Relaxed structures from a DFT study of In on Hf's site near the interface of amorphous HfO2 on amorphous InGaZn4O7

They can include metastable forms and reference structures, such as a clean host or a free molecule. Learned potentials proposed many of the starting structures, and made any amorphous part.

A periodic cell (Ga11Hf39In12O157Zn44, charge -1), relaxed in HSE06:
263
Lattice="11 0 0 0 11 0 0 0 26.5684" pbc="T T T"
O 4.385 8.572 0.114
O 2.915 6.466 0.638
O 10.945 7.109 0.558
In 1.511 2.527 0.775
O 6.751 8.942 0.932
O 9.707 9.495 0.908
Zn 0.141 10.802 1.031
Zn 7.335 7.084 1.109
O 6.152 5.534 1.32
Zn 5.905 1.754 1.402
O 1.294 4.465 1.413
Zn 2.84 8.357 1.417
O 1.844 9.955 1.451
O 5.157 10.946 1.515
In 7.968 10.483 1.583
O 10.88 1.6 1.981
Zn 4.412 6.049 1.957
Zn 3.308 0.054 2.125
Zn 10.164 7.928 2.184
O 7.834 1.416 2.275
O 2.639 1.873 2.407
Zn 5.511 9.138 2.521
O 5.433 3.186 2.583
Ga 9.312 2.36 2.73
O 8.896 4.12 2.665
Zn 6.917 4.356 2.696
O 8.427 7.239 2.78
O 4.187 7.81 2.87
Zn 1.482 5.173 3.155
O 3.464 5.401 3.568
O 0.126 6.508 3.647
O 7.025 9.952 3.579
Zn 0.994 1.845 3.667
In 3.746 3.207 3.692
O 10.247 9.173 3.93
O 3.962 10.61 4
In 9.04 5.703 4.105
Zn 5.762 0.227 4.407
O 1.729 3.522 4.377
Zn 8.206 8.684 4.427
O 9.961 1.889 4.472
O 7.093 4.886 4.61
Ga 3.573 7.022 4.612
O 2.175 8.384 4.584
Zn 10.128 10.959 4.711
Ga 0.401 7.954 4.769
O 5.012 2.092 5.026
O 1.26 0.322 5.075
Ga 2.727 10.056 5.169
Zn 6.37 3.374 5.493
O 8.275 7.203 5.657
O 5.036 7.405 5.673
Zn 1.037 4.688 5.84
O 10.036 4.971 5.834
Zn 9.561 3.068 6.073
O 2.379 6.098 6.115
Zn 6.51 6.165 6.057
O 8.873 10.444 6.093
O 5.989 10.867 6.397
Ga 1.178 1.365 6.63
O 0.089 7.956 6.578
O 7.769 2.439 6.722
Zn 4.668 1.349 6.765
Zn 5.295 8.975 6.802
Ga 7.666 0.532 6.945
O 0.469 3.019 6.883
O 5.356 4.529 6.864
O 3.277 9.537 6.89
In 9.448 6.59 7.304
Zn 10.168 9.609 7.334
O 2.848 1.148 7.366
Zn 3.701 5.355 7.386
Zn 1.997 7.745 7.511
O 0.066 0.357 7.696
O 7.604 5.585 7.97
In 6.557 3.738 8.443
O 6.234 8.389 8.422
O 5.226 2.095 8.488
Ga 2.679 10.529 8.501
O 3.462 6.915 8.626
Zn 0.624 3.917 8.678
O 10.653 5.591 8.693
O 9.322 8.452 8.701
O 7.683 0.307 8.758
O 1.441 9.187 8.824
O 2.583 4.202 8.863
Zn 3.314 2.432 9.216
Ga 0.262 0.981 9.434
Zn 5.753 0.621 9.597
In 6.742 6.553 9.594
Zn 4.525 8.358 9.615
O 4.206 10.324 9.648
O 2.066 0.877 9.799
O 10.677 2.646 9.801
In 7.651 9.414 9.838
O 5.344 5.006 10.029
In 10.855 8.998 10.194
In 3.259 5.641 10.335
O 7.367 3.194 10.413
Ga 10.301 5.966 10.433
O 10.135 10.961 10.405
Zn 8.267 1.412 10.47
O 8.459 6.152 10.832
O 0.533 7.214 10.925
O 6.25 8.075 10.936
O 4.09 2.215 11.039
O 6.87 0.079 11.105
O 3.701 7.519 11.283
Zn 5.572 3.482 11.39
O 9.004 8.952 11.458
In 3.448 0.079 11.577
Zn 8.456 4.335 11.647
O 10.483 4.615 11.691
Zn 10.784 2.664 11.764
O 1.713 9.992 11.967
O 2.481 4.841 12.117
Zn 2.015 8.085 12.066
O 9.106 1.652 12.325
Zn 9.485 10.663 12.3
Zn 2.782 2.855 12.396
Zn 8.294 7.465 12.443
Ga 5.098 7.947 12.541
O 4.822 9.777 12.873
O 1.083 1.993 12.967
Zn 6.489 10.868 12.996
Zn 0.637 5.441 13.056
O 5.236 4.104 13.233
O 3.784 1.106 13.425
O 6.612 7.17 13.395
O 8.213 4.174 13.567
O 1.284 7.195 13.609
Zn 1.19 10.947 13.678
O 6.601 1.707 13.848
Zn 3.589 5.254 13.823
Ga 8.323 2.351 13.899
O 9.447 6.697 13.866
O 10.386 10.068 13.896
Zn 6.538 5.269 14.002
O 4.071 7.212 13.972
O 7.565 9.81 14.195
Zn 10.638 8.146 14.291
O 2.995 3.337 14.391
O 10.958 4.324 14.639
Zn 4.077 10.533 14.616
Hf 4.868 2.392 14.684
O 2.377 9.723 14.858
Hf 1.204 2.77 15.026
O 9.419 1.645 15.221
Hf 9.279 5.307 15.333
Hf 2.517 7.625 15.251
In 6.935 8.03 15.364
O 1.15 0.87 15.534
Hf 9.032 10.469 15.456
O 2.73 5.705 15.723
O 7.256 5.97 15.693
O 4.847 0.757 16.003
O 0.65 7.979 16.02
O 5.071 3.787 16.119
O 8.838 8.468 16.075
O 8.168 3.816 16.224
O 7.669 0.458 16.622
O 10.462 10.105 16.812
Hf 1.485 10.236 16.825
O 1.86 3.269 16.876
O 5.88 9.024 16.851
O 3.027 8.638 17.005
O 9.838 6.032 17.121
O 5.121 6.266 17.119
Hf 8.767 2.171 17.241
Hf 3.366 4.729 17.34
Hf 6.554 4.736 17.386
Hf 10.305 7.986 17.518
Hf 5.896 0.015 17.61
O 1.94 0.67 18.102
O 10.259 3.534 18.064
Hf 4.509 7.856 18.09
O 7.242 2.829 18.331
O 10.091 1.075 18.384
Hf 0.9 2.275 18.526
O 4.913 4.203 18.618
O 2.973 6.288 18.637
O 0.784 9.1 18.555
O 7.686 5.857 18.757
O 4.726 9.856 18.872
O 8.908 8.629 18.957
O 7.389 0.184 19.079
O 5.101 1.463 19.22
Hf 9.57 5.128 19.195
O 2.296 3.804 19.262
O 0.19 6.661 19.305
Hf 9.252 10.622 19.591
O 5.62 7.432 19.833
Hf 4.167 3.198 20.151
Hf 1.768 5.615 20.232
Hf 7.153 1.973 20.304
Hf 7.67 7.647 20.262
O 8.618 3.598 20.383
Hf 1.1 8.802 20.44
O 0.592 1.968 20.525
Hf 4.376 10.929 20.514
O 2.414 10.302 20.64
O 10.88 4.62 20.801
O 8.907 1.101 20.886
O 8.925 6.351 20.987
O 2.587 7.5 20.997
O 10.821 10.297 20.986
O 3.343 1.613 21.177
O 5.882 3.366 21.163
O 3.505 4.875 21.329
O 8.309 9.491 21.288
O 6.126 0.502 21.463
Hf 9.966 2.718 21.574
Hf 4.707 7.312 21.687
O 4.75 9.381 21.83
Hf 1.581 0.75 21.865
O 10.941 7.875 22.049
O 6.725 7.918 22.159
O 1.341 5.756 22.427
Hf 10.155 5.866 22.532
O 7.845 2.51 22.727
O 5.769 5.837 22.657
Hf 6.622 9.976 22.668
O 1.621 3.002 22.854
Hf 9.939 9.811 22.862
O 10.806 1.056 22.978
Hf 6.506 4.016 23.019
O 1.428 9.67 22.99
O 10.254 3.874 23.24
Hf 2.823 4.438 23.22
O 3.653 7.338 23.416
Hf 1.609 7.615 23.369
O 8.266 5.432 23.515
O 4.585 3.403 23.636
O 8.291 10.817 23.565
O 2.47 0.83 23.75
O 8.882 8.193 23.764
Hf 7.107 7.053 24.104
O 5.718 0.578 24.266
Hf 0.426 2.418 24.5
O 10.991 6.711 24.498
O 6.105 8.882 24.493
Hf 7.739 1.436 24.638
O 2.465 5.648 24.832
O 10.718 9.717 24.821
Hf 4.067 1.781 24.856
Zn 9.079 4.096 24.942
O 7.128 3.504 25.015
Hf 1.805 10.369 24.986
O 9.498 2.055 25.181
O 2.127 8.368 25.221
O 5.605 6.082 25.263
O 2.348 2.925 25.423
Hf 3.908 7.114 25.465
Hf 9.861 8.081 25.644
O 10.953 4.095 25.735
O 3.642 10.969 25.798
O 8.187 7.011 25.92
O 0.843 0.89 26.033
Hf 5.552 10.136 26.07
O 7.258 0.355 26.328
Zn 5.858 4.357 26.289
O 5.001 2.586 26.412
Hf 1.067 5.652 26.356

A periodic cell (Ga11Hf39In12O157Zn44, net moment 1 μB), relaxed in HSE06:
263
Lattice="11 0 0 0 11 0 0 0 26.5684" pbc="T T T"
O 4.388 8.572 0.109
O 2.919 6.461 0.632
O 10.945 7.113 0.559
In 1.526 2.532 0.768
O 6.751 8.944 0.934
O 9.709 9.499 0.906
Zn 0.142 10.808 1.03
Zn 7.337 7.087 1.112
O 6.153 5.537 1.317
Zn 5.901 1.761 1.412
O 1.299 4.466 1.408
Zn 2.841 8.357 1.414
O 1.849 9.96 1.428
O 5.165 10.949 1.514
In 7.968 10.486 1.582
O 10.885 1.605 1.972
Zn 4.413 6.046 1.96
Zn 3.311 0.054 2.118
Zn 10.165 7.931 2.188
O 7.833 1.421 2.262
O 2.643 1.874 2.401
Zn 5.511 9.138 2.526
O 5.43 3.196 2.585
Ga 9.314 2.361 2.72
O 8.898 4.122 2.659
Zn 6.92 4.358 2.691
O 8.427 7.241 2.782
O 4.185 7.81 2.868
Zn 1.48 5.171 3.154
O 3.46 5.403 3.571
O 7.027 9.954 3.58
Zn 0.994 1.844 3.66
In 3.743 3.208 3.692
O 0.123 6.505 3.65
O 10.247 9.168 3.933
O 3.961 10.603 3.995
In 9.042 5.7 4.102
Zn 5.759 0.221 4.408
O 1.727 3.519 4.377
Zn 8.203 8.678 4.423
O 9.958 1.885 4.464
O 7.095 4.883 4.607
Ga 3.57 7.024 4.611
O 2.17 8.38 4.587
Zn 10.125 10.956 4.705
Ga 0.397 7.948 4.775
O 5.009 2.087 5.023
O 1.263 0.323 5.071
Ga 2.724 10.053 5.164
Zn 6.365 3.372 5.483
O 8.269 7.201 5.661
O 5.029 7.405 5.68
Zn 1.035 4.682 5.84
O 10.033 4.965 5.835
Zn 6.505 6.164 6.042
Zn 9.556 3.062 6.063
O 2.371 6.097 6.122
O 8.873 10.444 6.093
O 5.982 10.862 6.404
Ga 1.176 1.36 6.625
O 0.079 7.951 6.586
O 7.764 2.437 6.723
Zn 4.658 1.347 6.757
Zn 5.29 8.971 6.811
Ga 7.662 0.53 6.938
O 0.461 3.009 6.885
O 5.356 4.531 6.86
O 3.269 9.539 6.891
In 9.445 6.575 7.299
Zn 10.15 9.599 7.334
O 2.842 1.153 7.38
Zn 3.7 5.355 7.382
Zn 1.988 7.733 7.514
O 0.084 0.333 7.698
O 7.606 5.581 7.98
In 6.562 3.73 8.429
O 5.222 2.095 8.481
O 6.214 8.395 8.456
Ga 2.67 10.52 8.495
O 3.459 6.909 8.633
Zn 0.616 3.907 8.675
O 10.653 5.587 8.695
O 9.316 8.45 8.725
O 7.688 0.296 8.752
O 1.45 9.167 8.847
O 2.572 4.2 8.867
Zn 3.313 2.432 9.203
Ga 0.259 0.973 9.425
Zn 5.751 0.6 9.55
In 6.733 6.546 9.594
Zn 4.506 8.354 9.625
O 4.196 10.323 9.655
O 2.059 0.868 9.811
O 10.659 2.631 9.8
In 7.651 9.405 9.854
O 5.338 5.003 10.034
In 10.852 8.991 10.201
In 3.26 5.635 10.335
Zn 8.277 1.417 10.439
O 7.362 3.186 10.408
Ga 10.297 5.951 10.433
O 10.131 10.956 10.401
O 8.455 6.139 10.841
O 4.07 2.23 11.037
O 0.506 7.21 10.954
O 6.277 8.042 10.979
O 6.865 0.094 11.077
O 3.709 7.52 11.295
Zn 5.561 3.486 11.382
O 8.983 8.974 11.508
In 3.4 0.096 11.553
Zn 8.459 4.307 11.636
O 10.483 4.596 11.688
Zn 10.789 2.652 11.761
O 1.689 9.974 11.974
O 2.471 4.844 12.122
Zn 2.013 8.065 12.064
O 9.1 1.654 12.335
Zn 9.515 10.697 12.289
Zn 2.766 2.861 12.39
Zn 8.308 7.426 12.43
Ga 5.115 7.963 12.559
Zn 6.367 0.013 12.907
O 4.824 9.787 12.877
O 1.083 1.948 12.963
Zn 0.631 5.439 13.05
O 5.235 4.126 13.24
O 3.821 1.106 13.406
O 6.656 7.287 13.493
O 8.204 4.167 13.559
O 1.284 7.191 13.623
Zn 1.188 10.899 13.684
Zn 3.571 5.244 13.821
O 6.6 1.729 13.863
Ga 8.332 2.348 13.921
O 9.46 6.648 13.855
O 10.341 10.035 13.908
Zn 6.539 5.308 13.976
O 4.088 7.196 13.97
Zn 10.619 8.102 14.323
O 7.502 10.039 14.251
O 2.968 3.311 14.388
O 10.964 4.285 14.62
Zn 4.079 10.543 14.615
Hf 4.85 2.415 14.691
O 2.39 9.721 14.855
Hf 1.172 2.715 15.018
O 9.461 1.665 15.242
Hf 2.534 7.622 15.241
Hf 9.284 5.252 15.311
O 1.085 0.803 15.546
In 6.926 7.947 15.523
Hf 9.193 10.505 15.56
O 2.721 5.702 15.722
O 7.265 5.918 15.692
O 4.843 0.772 16.003
O 0.665 8.017 16.034
O 8.864 8.5 16.001
O 5.028 3.804 16.129
O 8.14 3.775 16.203
O 7.666 0.424 16.558
O 1.85 3.236 16.855
O 5.889 9.044 16.884
Hf 1.53 10.197 16.862
O 3.059 8.646 16.984
O 10.48 10.075 16.967
O 9.821 6.026 17.075
O 5.158 6.317 17.103
Hf 8.742 2.179 17.272
Hf 3.34 4.704 17.329
Hf 6.544 4.733 17.393
Hf 5.884 0.029 17.618
Hf 10.362 7.926 17.571
O 10.245 3.531 18.036
O 1.949 0.657 18.11
Hf 4.486 7.835 18.129
O 7.221 2.857 18.34
O 10.091 1.088 18.377
Hf 0.892 2.264 18.517
O 4.899 4.233 18.611
O 2.976 6.289 18.623
O 0.889 9.01 18.584
O 7.685 5.855 18.738
O 8.92 8.617 18.933
O 4.719 9.868 18.875
O 7.42 0.235 19.023
O 5.107 1.471 19.214
O 2.289 3.812 19.232
Hf 9.558 5.11 19.19
O 0.159 6.599 19.235
Hf 9.258 10.615 19.589
O 5.626 7.434 19.843
Hf 4.17 3.215 20.15
Hf 1.761 5.608 20.23
Hf 7.16 1.985 20.325
Hf 7.676 7.652 20.264
O 8.628 3.593 20.375
O 0.595 1.976 20.513
Hf 1.149 8.842 20.493
Hf 4.391 10.951 20.52
O 2.433 10.342 20.665
O 10.881 4.622 20.799
O 8.915 1.101 20.878
O 8.924 6.349 20.979
O 2.606 7.49 20.985
O 10.82 10.307 20.975
O 3.361 1.639 21.181
O 5.885 3.388 21.152
O 3.476 4.848 21.33
O 8.303 9.495 21.254
O 6.148 0.506 21.45
Hf 9.973 2.718 21.577
Hf 4.715 7.33 21.703
O 4.763 9.397 21.829
Hf 1.593 0.792 21.881
O 10.955 7.866 22.036
O 6.738 7.923 22.163
O 1.341 5.749 22.424
Hf 10.15 5.871 22.533
O 7.835 2.516 22.705
O 5.76 5.845 22.654
Hf 6.632 9.977 22.67
O 1.598 2.973 22.839
Hf 9.957 9.818 22.869
O 10.806 1.056 22.978
Hf 6.5 4.027 23.02
O 1.418 9.659 22.982
O 10.246 3.88 23.24
Hf 2.801 4.411 23.229
O 3.656 7.371 23.423
Hf 1.606 7.599 23.387
O 8.262 5.44 23.511
O 8.302 10.828 23.547
O 4.58 3.406 23.628
O 2.498 0.813 23.745
O 8.892 8.205 23.759
Hf 7.114 7.061 24.112
O 5.723 0.583 24.253
Hf 0.408 2.422 24.511
O 10.983 6.713 24.498
O 6.117 8.892 24.49
Hf 7.735 1.436 24.633
O 2.454 5.664 24.813
O 10.723 9.73 24.823
Hf 4.078 1.78 24.855
Zn 9.074 4.105 24.947
O 7.127 3.504 25.006
Hf 1.815 10.369 24.99
O 9.492 2.06 25.184
O 2.118 8.368 25.233
O 5.61 6.084 25.259
O 2.349 2.943 25.391
Hf 3.912 7.114 25.466
O 10.948 4.103 25.733
Hf 9.864 8.094 25.651
O 3.649 10.976 25.804
O 8.191 7.023 25.92
O 0.854 0.901 26.026
Hf 5.557 10.135 26.075
O 7.268 0.347 26.313
Zn 5.862 4.359 26.291
O 5.005 2.588 26.412
Hf 1.067 5.659 26.358

A periodic cell (Ga11Hf39In12O157Zn44, charge +1), relaxed in HSE06:
263
Lattice="11 0 0 0 11 0 0 0 26.5684" pbc="T T T"
O 4.418 8.54 0.089
O 2.93 6.438 0.618
O 10.953 7.096 0.573
In 1.485 2.57 0.73
O 9.712 9.485 0.931
O 6.754 8.93 0.953
Zn 0.111 10.829 1.016
Zn 7.331 7.072 1.128
O 1.881 9.976 1.174
O 6.145 5.522 1.299
Zn 5.889 1.753 1.414
O 1.304 4.482 1.4
Zn 2.855 8.353 1.379
O 5.168 10.939 1.489
In 7.965 10.475 1.599
Zn 3.299 0.068 2.043
O 10.858 1.606 1.959
Zn 4.411 6.032 1.966
O 7.813 1.422 2.238
Zn 10.158 7.915 2.209
O 2.615 1.875 2.352
Zn 5.497 9.14 2.538
O 5.399 3.199 2.56
Ga 9.29 2.362 2.719
O 8.877 4.123 2.658
Zn 6.899 4.351 2.693
O 8.414 7.24 2.791
O 4.159 7.814 2.846
Zn 1.468 5.183 3.151
Zn 0.975 1.85 3.639
O 3.449 5.406 3.57
O 7.007 9.961 3.588
In 3.718 3.201 3.674
O 0.111 6.513 3.651
O 10.238 9.178 3.938
O 3.927 10.614 3.942
In 9.021 5.7 4.109
Zn 5.723 0.227 4.407
O 1.709 3.521 4.359
Zn 8.19 8.693 4.442
O 9.939 1.893 4.458
O 7.069 4.889 4.601
Ga 3.549 7.031 4.606
O 2.155 8.396 4.567
Zn 10.114 10.967 4.709
Ga 0.386 7.955 4.783
O 4.985 2.096 5.017
O 1.254 0.341 5.059
Ga 2.714 10.069 5.146
Zn 6.342 3.381 5.489
O 8.25 7.206 5.666
O 5.013 7.425 5.665
Zn 1.024 4.688 5.83
O 10.019 4.975 5.837
Zn 6.483 6.177 6.034
Zn 9.543 3.07 6.062
O 2.358 6.109 6.113
O 8.854 10.454 6.09
O 5.961 10.877 6.401
Ga 1.17 1.375 6.618
O 0.071 7.965 6.592
O 7.747 2.45 6.719
Zn 4.649 1.37 6.766
Zn 5.272 8.982 6.812
Ga 7.643 0.544 6.934
O 0.452 3.025 6.88
O 5.345 4.549 6.864
O 3.253 9.559 6.877
In 9.431 6.585 7.303
Zn 10.137 9.618 7.327
O 2.832 1.173 7.381
Zn 3.685 5.371 7.38
Zn 1.98 7.756 7.511
O 0.083 0.345 7.695
O 7.596 5.593 7.995
In 6.548 3.751 8.435
O 5.212 2.113 8.496
O 6.198 8.412 8.46
Ga 2.663 10.542 8.495
O 3.451 6.932 8.629
Zn 0.609 3.936 8.666
O 10.646 5.617 8.708
O 9.302 8.465 8.716
O 7.676 0.319 8.751
O 2.566 4.222 8.874
O 1.457 9.179 8.859
Zn 3.301 2.449 9.214
Ga 0.259 0.995 9.422
Zn 5.746 0.614 9.564
In 6.717 6.572 9.597
Zn 4.49 8.379 9.625
O 4.19 10.344 9.657
O 2.058 0.885 9.818
O 10.672 2.659 9.801
In 7.647 9.429 9.851
O 5.323 5.029 10.047
In 10.839 8.995 10.179
In 3.248 5.663 10.329
Zn 8.253 1.433 10.441
O 7.349 3.212 10.421
Ga 10.282 5.984 10.443
O 10.142 10.968 10.396
O 8.442 6.178 10.853
O 0.51 7.227 10.977
O 6.275 8.072 10.991
O 6.865 0.098 11.09
O 4.058 2.256 11.057
O 3.684 7.543 11.305
Zn 5.552 3.511 11.39
O 9.005 8.986 11.494
In 3.414 0.12 11.567
Zn 8.435 4.352 11.629
O 10.461 4.635 11.71
Zn 10.784 2.688 11.753
O 1.709 10.013 12.033
O 2.461 4.89 12.137
Zn 1.989 8.102 12.089
O 9.1 1.681 12.303
Zn 9.539 10.705 12.277
Zn 2.766 2.896 12.401
Zn 8.216 7.498 12.42
Ga 5.077 7.981 12.559
O 4.807 9.81 12.873
O 1.067 2.011 12.991
Zn 0.668 5.47 13.02
Zn 6.463 10.902 12.954
O 5.227 4.146 13.255
O 3.752 1.143 13.445
O 6.571 7.223 13.473
O 8.201 4.21 13.575
O 1.198 7.25 13.68
Zn 1.205 10.967 13.717
O 6.579 1.731 13.829
Zn 3.574 5.287 13.835
Ga 8.296 2.374 13.851
O 9.358 6.783 13.935
O 10.358 10.152 13.95
Zn 6.513 5.318 14.037
O 3.996 7.255 13.987
O 7.51 9.86 14.225
Zn 10.563 8.222 14.304
O 2.976 3.389 14.402
O 10.969 4.339 14.616
Zn 4.118 10.563 14.607
Hf 4.851 2.422 14.68
O 2.418 9.782 14.917
Hf 1.188 2.771 15.007
O 9.39 1.677 15.191
Hf 2.476 7.676 15.249
Hf 9.271 5.286 15.263
In 7.009 8.052 15.427
Hf 8.927 10.545 15.411
O 1.105 0.875 15.611
O 7.288 6.003 15.742
O 2.665 5.789 15.795
O 4.832 0.791 16.013
O 5.068 3.817 16.13
O 0.565 8.348 16.078
O 8.142 3.817 16.218
O 8.953 8.633 16.171
O 7.593 0.543 16.574
O 1.88 3.304 16.853
O 5.89 9.027 16.865
Hf 1.545 10.23 16.858
O 3 8.647 17.049
O 9.923 5.927 17.084
O 5.119 6.269 17.124
Hf 8.705 2.203 17.199
O 10.28 10.601 17.183
Hf 6.549 4.749 17.408
Hf 3.389 4.762 17.352
Hf 5.863 0.036 17.622
Hf 10.345 7.816 17.619
O 10.203 0.764 18.036
O 2.067 0.644 18.13
Hf 4.514 7.855 18.109
O 10.233 3.28 18.173
O 7.269 2.874 18.372
Hf 1.069 2.286 18.49
O 4.932 4.219 18.64
O 0.71 9.111 18.568
O 2.994 6.294 18.683
O 7.725 5.84 18.777
O 8.905 8.488 18.933
O 4.723 9.845 18.875
O 7.44 0.17 19.014
O 5.134 1.443 19.212
O 2.349 3.782 19.237
Hf 9.572 5.032 19.263
O 0.199 6.614 19.284
Hf 9.199 10.452 19.643
O 5.625 7.399 19.833
Hf 4.216 3.179 20.172
Hf 7.201 1.951 20.332
Hf 1.802 5.572 20.285
Hf 7.668 7.543 20.27
O 0.632 1.87 20.432
O 8.647 3.618 20.448
Hf 1.123 8.775 20.461
Hf 4.402 10.906 20.524
O 9.03 1.139 20.685
O 2.436 10.259 20.664
O 10.96 4.545 20.76
O 8.976 6.289 21.003
O 2.594 7.458 21.049
O 10.816 10.233 20.998
O 5.928 3.36 21.144
O 3.381 1.582 21.189
O 8.287 9.454 21.207
O 6.182 0.463 21.423
O 3.488 4.797 21.364
Hf 10.075 2.696 21.549
Hf 4.732 7.28 21.706
O 4.783 9.359 21.821
Hf 1.605 0.72 21.881
O 10.988 7.827 22.046
O 6.76 7.885 22.167
O 1.348 5.691 22.454
O 5.804 5.796 22.621
Hf 10.162 5.859 22.61
O 7.845 2.429 22.663
O 1.558 2.914 22.742
Hf 6.636 9.944 22.673
O 10.795 1.029 22.925
Hf 10.028 9.752 22.921
Hf 6.544 3.979 23.016
O 1.402 9.635 23.035
O 10.261 3.856 23.232
Hf 2.787 4.314 23.273
O 3.716 7.383 23.437
Hf 1.665 7.562 23.378
O 8.34 10.767 23.509
O 4.61 3.355 23.587
O 8.284 5.396 23.551
O 8.951 8.134 23.747
O 2.437 0.796 23.788
Hf 7.135 7.024 24.117
O 5.761 0.536 24.21
Hf 0.445 2.358 24.468
O 0.005 6.684 24.518
O 6.165 8.858 24.49
Hf 7.774 1.377 24.606
Hf 4.11 1.739 24.823
O 2.478 5.658 24.789
O 10.725 9.73 24.884
O 7.157 3.437 24.993
Zn 9.114 4.033 24.965
Hf 1.844 10.324 25.089
O 9.531 2.012 25.154
O 5.638 6.028 25.232
O 2.131 8.31 25.238
O 2.396 2.977 25.268
Hf 3.947 7.073 25.466
O 0.01 4.046 25.729
Hf 9.874 8.072 25.686
O 3.706 10.943 25.768
O 8.192 7.025 25.933
O 0.885 0.933 26.034
Hf 5.599 10.099 26.072
O 7.314 0.294 26.284
Zn 5.885 4.317 26.283
Hf 1.088 5.665 26.339
O 5.012 2.552 26.383
